Relaxed crystal structures

CsFeF6 (R-3), relaxed in r2SCAN:
{"group": "R-3", "cell": {"a": 7.673, "c": 7.817}, "sites": [["Fe", "3a", 0, 0, 0], ["Cs", "3b", 0, 0, 0.5], ["F", "18f", 0.0481, 0.2051, 0.1302]]}

BaFeF6 (C2/m), relaxed in r2SCAN+U:
{"group": "C2/m", "cell": {"a": 6.599, "b": 7.525, "c": 4.645, "beta": 103.54}, "sites": [["Fe", "2a", 0, 0, 0], ["Ba", "2d", 0, 0.5, 0.5], ["F", "4i", 0.2745, 0, 0.9161], ["F", "8j", 0.0976, 0.1666, 0.2733]]}

RaFeF6 (C2/m), relaxed in r2SCAN+U:
{"group": "C2/m", "cell": {"a": 6.724, "b": 7.632, "c": 4.745, "beta": 103.19}, "sites": [["Fe", "2a", 0, 0, 0], ["Ra", "2d", 0, 0.5, 0.5], ["F", "4i", 0.2693, 0, 0.9167], ["F", "8j", 0.0933, 0.1645, 0.2677]]}

RaFeF5 (P21), relaxed in r2SCAN+U:
{"group": "P2_1", "cell": {"a": 7.4, "b": 4.933, "c": 5.898, "beta": 103.83}, "sites": [["Ra", "2a", 0.3172, 0.68, 0.6956], ["Fe", "2a", 0.1678, 0.0696, 0.1608], ["F", "2a", 0.9957, 0.381, 0.1105], ["F", "2a", 0.3289, 0.76, 0.1995], ["F", "2a", 0.3366, 0.2193, 0.4331], ["F", "2a", 0.0256, 0.9216, 0.3605], ["F", "2a", 0.3193, 0.2063, 0.96]]}

FrFeF6 (R-3), relaxed in r2SCAN+U:
{"group": "R-3", "cell": {"a": 7.771, "c": 8.007}, "sites": [["Fe", "3a", 0, 0, 0], ["Fr", "3b", 0, 0, 0.5], ["F", "18f", 0.045, 0.2024, 0.1274]]}
